Relaxed point defects in Mg2ZnCdTe4 (I-42m)

Each is one defect in a periodic cell, named by the atoms that it adds and removes. Nearby atoms may have rearranged, and its site needn't be the most stable one. Unless it was free, the lattice is the bulk crystal's, which may come from another functional.

One Cd vacancy (Cd7Mg16Te32Zn8, net moment 2 μB), relaxed in r2SCAN+rVV10:
63
Lattice="-12.7492 0 0 -12.7492 -12.7492 0 6.3746 6.3746 12.7075" pbc="T T T"
Cd -15.935 -9.564 0.017
Zn -12.749 -6.375 0
Cd -9.564 -3.186 0.017
Zn -6.375 0 0
Zn 0 0 0.014
Te -20.667 -11.249 1.561
Te -14.262 -11.236 1.571
Te -17.616 -7.883 1.564
Te -11.249 -7.917 1.561
Te -7.883 -4.867 1.564
Te -14.249 -4.832 1.561
Te -11.236 -1.513 1.571
Te -4.832 -1.5 1.561
Mg -19.135 -9.573 3.168
Mg -12.719 -9.614 3.238
Mg -15.926 -6.364 3.168
Mg -9.573 -6.386 3.168
Mg -6.364 -3.176 3.168
Mg -12.779 -3.135 3.238
Mg -9.614 0.03 3.238
Mg -3.135 -0.03 3.238
Te -8.063 -8.063 4.804
Te -14.421 -8.04 4.784
Te -11.077 -4.709 4.784
Te -4.686 -4.686 4.804
Te -8.04 -1.672 4.784
Te -4.709 1.672 4.784
Te -1.589 -1.589 4.939
Te 1.589 1.589 4.939
Zn -9.6 -3.149 6.345
Zn -3.149 3.149 6.345
Cd -12.749 -6.375 6.354
Cd -6.375 -6.375 6.354
Zn -3.149 -3.149 6.362
Cd -6.375 0 6.354
Zn 3.149 3.149 6.362
Te -11.161 -1.589 7.768
Te -1.589 1.589 7.768
Te -17.435 -8.063 7.903
Te -11.077 -8.04 7.923
Te -14.421 -4.709 7.923
Te -8.063 -4.686 7.903
Te -4.709 -1.672 7.923
Te -8.04 1.672 7.923
Mg -15.926 -6.386 9.54
Mg -9.573 -6.364 9.54
Mg -6.386 -3.176 9.54
Mg -12.719 -3.135 9.47
Mg -9.614 -0.03 9.47
Mg -3.135 0.03 9.47
Mg -0.03 3.135 9.47
Mg -6.364 3.176 9.54
Te -4.867 -4.867 11.144
Te -11.249 -4.832 11.147
Te -7.917 -1.5 11.147
Te -1.513 -1.513 11.136
Te -4.832 1.5 11.147
Te 1.513 1.513 11.136
Te -1.5 4.832 11.147
Te 4.867 4.867 11.144
Cd -3.186 -3.186 12.691
Zn 0 0 12.693
Cd 3.186 3.186 12.691
